Relaxed structures: amorphous Ge49S40Se11

A learned potential made each cell by melting and quenching, and DFT then relaxed it at 0 K.

A cell of the glass, with its volume free (Ge49S40Se11), relaxed in r2SCAN+rVV10:
100
Lattice="13.375 0 0 0 13.375 0 0 0 13.375" pbc="T T T"
Ge 8.038 2.548 0.219
S 8.013 6.405 0.252
S 6.819 9.785 0.499
Ge 2.728 5.963 0.585
S 10.129 0.929 0.773
Ge 10.589 8.882 0.758
Ge 13.232 11.657 0.918
S 12.649 3.296 0.972
Ge 1.543 9.827 1.239
Se 3.162 3.746 1.344
Ge 3.218 0.044 1.391
Se 4.123 7.669 1.456
S 6.608 1.351 1.676
Ge 8.859 12.395 1.687
S 0.865 6.285 1.787
Ge 11.037 11.041 1.914
S 0.621 0.18 1.99
Ge 6.803 7.795 2.04
S 11.134 7.11 2.222
S 3.324 11.158 2.185
Ge 0.919 4.082 2.299
Ge 11.8 1.717 2.419
Se 9.237 3.646 2.932
S 8.66 9.243 3.348
Ge 0.285 8.651 3.433
Ge 7.739 1.857 3.517
Se 6.092 5.464 3.745
Ge 9.686 7.315 3.917
S 5.363 9.32 3.942
S 12.198 10.684 3.876
Se 9.146 13.326 4.023
Ge 1.304 12.735 4.241
Ge 8.33 5.246 4.514
S 2.699 1.186 4.62
Ge 3.535 10.932 4.595
Ge 0.572 3.67 4.767
S 2.137 9.016 4.937
S 11.943 4.808 5.125
Ge 7.229 9.816 5.175
S 6.493 2.231 5.315
Ge 5.026 7.214 5.279
Ge 12.776 7.014 5.408
S 12.774 0.34 5.547
S 2.221 5.15 5.452
Ge 10.567 10.398 5.677
Ge 5.779 13.34 5.739
S 10.673 7.905 5.893
Ge 8.152 12.164 6.112
Ge 1.247 1.79 6.329
S 7.221 7.761 6.323
S 9.933 2.271 6.517
Ge 8.417 3.919 6.73
Ge 11.641 3.603 7.35
Se 4.908 10.264 7.376
S 1.876 12.219 7.434
Ge 13.028 12.497 7.438
Ge 2.103 9.047 7.488
S 12.109 10.505 7.478
Ge 1.858 5.822 7.554
S 4.895 3.774 7.848
Se 13.344 7.217 7.826
S 10.044 5.357 7.859
S 5.611 0.466 8.143
S 3.504 7.154 8.111
Ge 3.611 1.868 8.512
Ge 6.564 8.572 8.564
S 8.706 9.639 8.565
Ge 7.011 3.312 8.728
S 8.886 13.107 8.712
S 12.513 0.566 9.078
S 1.754 4.168 9.119
Ge 4.831 11.92 9.06
Ge 2.394 12.203 9.656
Ge 8.763 1.73 9.933
Ge 8.315 11.334 9.908
Ge 4.009 4.764 10.011
S 7.398 5.275 10.06
Ge 9.673 5.267 10.098
Se 1.873 9.967 10.437
Ge 0.8 0.535 10.676
S 6.185 11.207 10.718
S 10.66 7.108 10.799
Se 4.053 2.388 11.009
Ge 12.062 10.367 11.005
Ge 0.733 4.622 11.293
S 5.485 7.572 11.307
Se 10.681 3.686 11.48
Ge 10.291 0.267 11.769
Se 7.527 0.804 11.842
S 2.332 6.276 11.81
S 9.689 11.276 11.771
S 12.823 12.507 12.143
Ge 1.832 2.393 12.317
Ge 11.924 5.777 12.317
Ge 6.195 5.603 12.389
Ge 8.533 8.453 12.501
Ge 2.877 10.4 12.596
S 3.318 12.612 12.568
S 12.519 8.901 12.822
Ge 4.945 8.998 12.897

A cell of the glass, with its volume free (Ge49S40Se11), relaxed in r2SCAN+rVV10:
100
Lattice="13.312 0 0 0 13.312 0 0 0 13.312" pbc="T T T"
Ge 9.94 6.743 0.016
Ge 1.466 1.188 0.123
S 7.685 6.894 0.063
S 0.045 6.706 0.244
Ge 7.308 12.82 0.158
S 7.811 10.511 0.345
Ge 10.246 0.793 0.391
Ge 4.211 1.182 0.52
Ge 12.884 2.861 0.751
Ge 5.306 10.317 0.817
Ge 8.086 1.979 0.992
S 9.117 4.055 1.148
S 2.439 9.428 1.055
Ge 3.058 7.154 1.518
S 1.103 12.75 1.469
S 5.467 4.232 1.58
Ge 12.751 5.222 1.909
Ge 7.458 5.7 2.071
S 12.556 9.307 2.132
S 11.668 1.715 2.343
S 10.546 6.449 2.321
Se 5.356 7.822 2.38
S 2.037 3.37 2.593
S 4.361 0.897 2.759
Ge 12.581 12.911 2.982
Ge 1.183 10.261 3.091
S 6.881 11.671 3.095
Ge 9.273 11.653 3.253
Se 7.823 1.804 3.428
Ge 5.487 2.762 3.405
Ge 11.077 8.376 3.428
Ge 1.478 5.518 3.544
S 9.098 9.33 3.608
Ge 9.811 3.408 4.265
Ge 1.27 2.525 4.501
S 1.67 8.367 4.606
Ge 5.209 7.232 4.694
S 3.734 11.1 4.67
Se 0.543 0.392 4.988
S 3.634 5.585 4.975
Ge 5.881 11.621 5.036
S 0.203 4.332 5.186
S 11.516 7.409 5.452
Ge 3.671 9.009 5.551
S 9.479 12.437 5.627
Ge 5.003 3.843 5.748
S 12.668 10.738 5.702
Ge 7.576 6.783 5.777
S 3.158 2.272 5.901
S 10.772 2.162 6.028
S 5.993 0.239 6.158
Se 8.336 4.291 6.204
Ge 0.074 8.652 6.55
Se 6.872 9.952 6.482
Ge 9.516 8.49 6.588
Ge 10.66 10.807 6.708
Ge 10.712 4.049 7.305
Ge 7.831 12.82 7.456
Ge 8.157 2.135 7.693
S 6.372 6.699 7.728
Ge 3.622 12.67 7.658
Ge 2.199 2.824 7.935
Ge 13.108 5.22 7.979
Se 3.383 8.928 7.962
S 0.051 2.897 8.337
Se 3.005 4.977 8.489
Ge 5.568 9.853 8.555
S 6.234 3.017 8.723
S 9.777 7.763 8.786
Ge 1.308 11.267 8.921
Ge 11.407 11.501 8.99
S 3.02 1.143 9.22
S 9.691 3.036 9.211
S 12.808 9.748 9.298
S 5.127 11.913 9.284
S 12.975 13.161 9.307
Ge 7.902 6.593 9.387
Se 12.177 5.665 10.324
Ge 5.126 1.884 10.444
Ge 6.836 8.651 10.45
Ge 7.942 4.178 10.502
Ge 3.826 4.107 10.598
S 2.047 7.639 10.992
Ge 10.057 11.727 11.033
S 5.201 5.791 11.192
Se 8.523 0.228 11.321
Se 2.134 11.289 11.321
Ge 0.754 5.841 11.631
Ge 0.342 12.986 11.581
Ge 8.704 9.79 11.695
S 5.041 9.159 11.87
S 2.11 4.126 12.115
S 11.313 2.506 12.314
Ge 9.887 4.45 12.287
S 10.541 8.625 12.307
Ge 3.9 7.197 12.374
Ge 0.778 9.384 12.46
Se 11.86 11.732 12.643
S 5.042 12.532 12.839
Ge 6.011 2.841 13.086

A cell of the glass, with its volume free (Ge49S40Se11), relaxed in r2SCAN+rVV10:
100
Lattice="13.4194 0 0 0 13.4194 0 0 0 13.4194" pbc="T T T"
Ge 6.029 5.409 0.154
S 4.872 7.254 0.34
Ge 6.662 8.811 0.298
S 5.498 0.2 0.441
S 4.382 3.9 0.719
Se 11.323 5.296 1.066
Se 11.557 1.113 1.204
S 0.441 11.321 1.337
Ge 11.581 7.878 1.401
S 5.131 10.203 1.515
Se 7.794 5.032 1.689
Ge 7.562 2.535 1.813
Ge 2.425 12.36 1.839
Ge 8.635 12.698 1.792
S 10.365 11.017 1.907
Ge 12.092 12.391 2.111
S 2.391 1.18 2.239
Ge 7.295 8.121 2.742
Ge 6.552 11.471 2.832
Ge 4.487 4.584 3.012
Ge 9.765 7.829 3.242
Se 3.137 7.764 3.343
S 13.181 6.345 3.428
S 5.691 2.712 3.606
Ge 4.026 1.121 3.787
Ge 9.423 2.401 3.846
Ge 5.317 6.811 3.84
S 2.804 11.361 3.841
Se 2.214 4.203 4.044
S 8.958 0.147 4.276
Se 11.859 2.949 4.264
S 7.188 9.822 4.284
S 12.418 13.038 4.29
Ge 4.806 12.312 4.438
S 9.692 5.954 4.552
S 12.924 9.614 4.716
Ge 11.802 5.31 4.838
Ge 1.65 6.633 4.85
Ge 10.57 9.683 4.842
Ge 10.495 12.206 5.483
Ge 3.026 2.416 5.552
S 8.264 3.149 5.724
Ge 0.636 11.889 5.667
Ge 5.24 7.396 6.293
Ge 0.388 8.293 6.354
Se 1.503 0.856 6.556
Ge 13.085 2.704 6.674
S 5.803 1.014 6.934
S 12.387 5.397 7.003
S 3.444 5.982 7
S 2.3 9.35 6.996
Ge 4.857 12.224 7.042
Se 10.243 9.102 7.195
S 7.193 11.463 7.168
Ge 9.108 4.725 7.317
S 6.991 6.008 7.296
Ge 8.251 1.399 7.351
Ge 7.623 8.985 7.4
Ge 12.187 12.813 7.462
Ge 4.369 2.665 7.591
S 11.416 1.521 7.662
Ge 12.132 7.588 8.156
Ge 2.863 7.665 8.391
Ge 5.983 4.328 8.451
S 7.949 3.2 8.951
Ge 0.231 10.404 9.441
Ge 7.524 11.537 9.403
S 4.64 8.301 9.508
Ge 3.063 1.737 9.57
S 12.6 12.447 9.645
S 9.39 12.675 9.6
S 1.147 3.071 9.692
S 1.2 6.862 9.666
Se 7.767 9.274 9.93
S 2.503 11.148 9.992
S 5.877 12.755 10.358
Ge 4.867 5.222 10.469
Ge 10.946 9.104 10.91
S 12.04 5.71 11.038
S 11.397 2.282 11.194
S 4.416 2.794 11.157
Ge 3.739 9.558 11.327
Ge 2.913 13.109 11.258
Ge 0.18 2.116 11.463
Ge 10.223 11.682 11.504
S 6.881 5.176 11.565
Ge 1.537 8.161 11.551
S 13.226 9.671 11.716
Ge 2.897 4.44 12.118
S 0.834 0.156 12.208
Se 8.423 1.734 12.31
Ge 9.964 5.596 12.314
Ge 6.996 13.251 12.269
Ge 10.587 0.607 12.468
S 8.189 11.422 12.741
Ge 13.1 5.363 12.919
Se 9.825 8.135 12.905
S 0.724 3.381 13.295
S 1.279 6.861 13.401
Ge 4.088 11.797 13.414

A cell of the glass, with its volume free (Ge49S40Se11), relaxed in r2SCAN+rVV10:
100
Lattice="13.5467 0 0 0 13.5467 0 0 0 13.5467" pbc="T T T"
Ge 6.635 6.534 0.062
Ge 13.11 7.773 0.222
S 2.799 6.314 0.28
S 10.931 8.105 0.336
Se 6.968 2.298 0.487
Ge 0.834 1.265 0.638
Ge 11.859 0.319 0.767
S 8.605 10.573 0.765
S 12.12 11.606 0.89
S 5.276 12.281 0.904
Ge 4.64 3.125 1.033
Ge 9.496 2.763 1.155
Ge 6.484 10.39 1.287
S 1.337 3.266 1.425
Ge 3.859 7.778 1.574
Ge 9.147 12.778 1.635
S 9.644 5.001 1.694
S 2.371 0.146 1.788
Ge 6.87 0.317 1.918
S 2.448 9.396 2.112
Ge 7.747 6.031 2.246
Ge 0.628 8.062 2.447
Ge 0.199 11.535 2.606
Ge 2.894 2.199 2.848
Ge 5.869 4.525 2.784
S 6.177 9.508 3.311
Ge 10.156 10.012 3.279
S 9.56 1.759 3.445
Ge 8.164 8.242 3.525
Ge 4.581 6.462 3.599
S 12.951 9.48 3.629
S 5.782 0.799 3.839
S 2.815 5.096 3.947
S 8.855 11.985 3.868
S 12.492 12.972 4.098
Se 12.564 3.039 4.237
Ge 1.159 6.509 4.285
Ge 6.472 2.895 4.513
Se 11.02 6.618 4.52
Ge 1.207 2.025 4.839
S 2.344 12.037 4.882
Ge 8.843 3.318 5.018
Ge 10.256 13.496 5.034
Ge 12.839 5.16 5.135
Ge 3.987 7.726 5.72
S 1.786 8.087 5.747
S 10.513 10.1 5.747
Se 7.709 7.476 5.825
Ge 0.577 13.341 5.756
Ge 12.008 8.381 6.197
S 5.28 3.334 6.379
Ge 9.554 5.668 6.388
Se 5.066 9.904 6.507
S 1.943 3.104 6.723
Ge 3.139 11.484 6.843
Se 8.757 1.892 7.007
Ge 8.865 9.348 7.296
S 12.537 5.11 7.368
S 4.321 6.665 7.685
Ge 0.059 3.17 7.846
Se 12.068 1.404 7.88
Ge 6.859 2.936 7.932
S 1.672 10.318 8.036
S 3.831 13.272 8.001
S 10.431 7.713 8.111
Ge 13.243 12.737 8.094
Ge 6.55 13.178 8.539
S 7.778 4.904 8.637
Ge 4.826 8.611 8.661
Ge 12.659 7.801 9.233
S 9.404 12.775 9.183
Ge 1.839 13.326 9.415
S 6.287 1.675 9.677
S 6.737 8.275 9.768
Ge 3.038 9.887 9.817
Ge 0.507 3.184 10.218
Ge 6.657 6.024 10.2
S 6.105 11.697 10.422
S 2.073 1.664 10.705
S 9.837 2.787 10.653
Se 4.535 5.152 10.657
Se 12.087 9.881 10.693
S 11.56 6.253 10.807
Ge 9.804 0.58 10.885
Se 1.944 8.094 10.86
Ge 8.47 11.33 10.964
Ge 2.944 11.944 11.194
S 1.319 4.921 11.348
Ge 11.955 2.66 11.409
Ge 10.25 8.217 11.654
S 11.961 0.384 11.764
S 8.053 6.003 11.966
Ge 5.089 13.193 12.014
Ge 0.437 9.451 12.121
Ge 13.045 5.651 12.437
S 8.442 13.259 12.355
S 1.396 11.374 12.738
Ge 4.629 5.146 13.083
S 12.062 3.81 13.34
Se 5.388 8.771 13.375

A cell of the glass, with its volume free (Ge49S40Se11), relaxed in r2SCAN+rVV10:
100
Lattice="13.5281 0 0 0 13.5281 0 0 0 13.5281" pbc="T T T"
Ge 9.001 3.292 0.06
Ge 11.357 9.233 0.088
S 7.412 1.813 0.293
S 5.88 5.209 0.401
S 1.167 8.274 0.355
S 12.684 11.035 0.412
S 2.718 11.436 0.736
Se 6.46 11.988 0.678
S 9.471 10.389 0.826
Ge 13.006 0.966 0.89
Ge 10.86 12.268 0.933
Ge 13.336 6.676 1.051
S 1.062 2.521 1.236
Se 9.423 4.894 1.721
S 11.497 7.783 1.752
Ge 7.317 7.878 1.841
Ge 3.203 13.375 2.179
Ge 7.145 5.484 2.266
S 5.287 8.7 2.406
Ge 5.773 10.845 2.653
Se 0.476 5.529 2.952
Ge 8.975 9.388 2.979
S 9.327 1.225 3.239
S 12.765 0.811 3.339
Ge 2.497 6.911 3.382
Ge 10.846 13.032 3.407
Ge 6.923 0.491 3.63
S 3.836 4.861 3.591
S 0.253 10.826 3.742
Ge 1.149 12.919 3.712
S 7.685 11.037 3.854
Se 4.232 11.945 4.002
Ge 10.991 4.838 4.134
Ge 6.008 5.023 4.483
S 6.112 2.626 4.585
Ge 9.795 2.748 4.973
S 9.411 6.198 5.219
S 1.167 3.361 5.288
Ge 10.091 9.421 5.267
S 12.097 8.461 5.551
Ge 10.408 11.854 5.646
S 1.986 6.866 5.777
Ge 3.132 8.963 5.809
S 1.964 13.335 5.759
Ge 13.301 10.328 5.86
Ge 3.11 4.67 5.973
Se 6.856 0.129 6.234
S 11.507 1.964 6.217
Ge 12.525 4.068 6.162
Ge 7.68 2.497 6.275
Ge 6.376 7.183 6.359
Ge 0.905 1.564 6.898
Ge 8.423 8.603 7.018
S 12.207 11.912 6.973
Ge 10.251 5.534 7.292
S 1.403 9.814 7.329
Ge 8.674 12.513 7.337
Se 4.513 8.361 7.857
Ge 8.051 4.304 8.062
S 2.829 1.941 8.188
S 6.448 5.851 8.243
S 4.159 12.112 8.187
S 10.034 7.692 8.321
Ge 7.807 10.486 8.546
Ge 1.824 11.949 8.497
S 9.504 0.697 8.617
Ge 13.093 4.23 8.567
Ge 5.297 10.353 8.967
Ge 12.003 0.932 9.081
S 13.024 6.375 9.144
Ge 1.759 3.499 9.382
Se 3.172 5.343 9.364
Ge 1.597 7.232 9.528
Ge 5.011 0.793 9.841
Se 11.446 3.18 9.931
Ge 7.705 3.218 10.34
S 8.984 10.374 10.402
Ge 8.486 0.863 10.728
Ge 9.28 8.062 10.708
S 6.802 12.975 10.736
Se 1.825 10.559 10.813
S 5.536 3.186 11.016
S 11.977 13.074 11.004
Ge 4.138 9.952 11.174
S 1.328 2.366 11.304
S 11.491 8.458 11.59
S 8.786 4.628 11.774
Se 3.712 0.253 12.05
Ge 6.698 6.365 11.991
Ge 2.028 7.043 12.106
S 4.218 7.958 12.138
Ge 10.342 0.188 12.33
Ge 1.428 12.552 12.457
Se 12.655 5.242 12.775
Ge 1.039 3.848 12.938
Ge 4.533 11.702 12.887
S 2.798 5.136 13.225
S 7.699 8.097 13.177
S 10.999 2.207 13.282
Ge 5.29 2.887 13.388

A cell of the glass, with its volume free (Ge49S40Se11), relaxed in r2SCAN+rVV10:
100
Lattice="13.4441 0 0 0 13.4441 0 0 0 13.4441" pbc="T T T"
Ge 1.668 5.041 0.023
Ge 1.904 1.473 0.26
Ge 10.015 10.466 0.335
Ge 4.017 0.049 0.388
Se 4.176 8.871 0.599
S 9.847 5.123 0.729
S 11.117 8.581 0.69
Ge 9.036 7.364 0.881
Se 3.74 4.884 1.109
S 13.186 5.263 1.228
Ge 1.892 10.324 1.253
S 5.165 1.711 1.547
Ge 7.076 0.635 1.604
S 10.218 12.091 1.819
Ge 12.473 11.969 1.854
Ge 3.816 7.019 2.115
S 2.792 12.313 2.177
S 8.801 1.866 2.293
S 1.58 2.152 2.418
S 6.771 12.075 2.555
Ge 0.233 3.836 2.922
Ge 13.042 9.59 2.912
S 1.895 7.334 3.217
S 5.586 6.729 3.408
Ge 9.193 6.869 3.42
S 12.693 13.357 3.647
S 11.753 3.297 3.913
S 11.375 6.917 4.106
Ge 6.042 8.927 4.123
Ge 1.677 12.951 4.216
Ge 1.682 5.332 4.251
S 10.988 10.206 4.391
Ge 8.411 2.178 4.495
S 1.023 10.683 4.607
Ge 8.5 4.702 4.709
Ge 6.496 12.832 4.655
S 6.202 1.597 4.763
S 8.165 8.333 4.849
Se 4.463 11.769 5.329
Ge 3.698 4.455 5.436
Ge 12.447 11.719 5.493
Ge 6.203 4.712 5.807
Ge 11.04 8.391 5.817
S 8.304 12.219 5.822
S 2.934 2.368 5.857
Ge 11.947 4.014 6.079
Ge 9.577 0.667 6.18
Se 0.353 5.681 6.218
S 9.75 4.974 6.629
Ge 5.188 8.548 6.629
S 2.945 8.032 6.676
Se 13.01 8.972 7.149
S 13.419 0.909 7.313
Ge 3.517 5.994 7.372
S 5.868 6.379 7.401
Ge 9.285 7.374 7.441
Ge 4.171 1.646 7.612
Ge 4.333 12.62 7.559
S 7.884 1.634 7.843
Ge 6.172 3.127 7.766
Ge 11.617 2.284 8.015
S 2.273 11.819 8.194
Ge 1.376 3.621 8.334
S 9.606 10.061 8.583
Ge 11.982 10.825 8.635
Ge 1.196 0.17 9.007
Ge 6.063 11.671 9.044
Ge 13.097 7.346 9.114
Ge 5.362 9.319 9.069
Ge 8.551 12.128 9.116
S 10.764 6.792 9.242
S 2.952 5.225 9.351
Se 2.81 1.8 9.659
S 12.767 3.633 9.658
Ge 8.744 1.632 10.035
Ge 6.195 4.216 10.062
Se 3.238 9.272 10.225
S 6.86 8.185 10.339
S 8.435 4.011 10.577
Ge 10.241 8.708 10.637
Se 12.699 9.365 10.622
Ge 11.645 1.701 10.709
S 13.251 13.293 10.831
S 5.191 12.56 10.963
Ge 6.499 0.964 11.144
Ge 5.759 6.416 11.211
Ge 8.344 11.692 11.704
Se 5.211 2.871 11.817
Ge 3.65 7.65 11.864
S 10.618 11.564 11.908
Se 1.382 6.978 12.183
S 1.453 3.198 12.277
S 1.696 11.244 12.607
Ge 11.643 4.684 12.695
S 7.915 0.352 12.918
Se 11.313 2.273 13.048
Ge 7.933 3.932 13.067
S 6.829 6.061 13.105
Ge 0.378 12.976 13.237
S 7.852 10.13 13.283
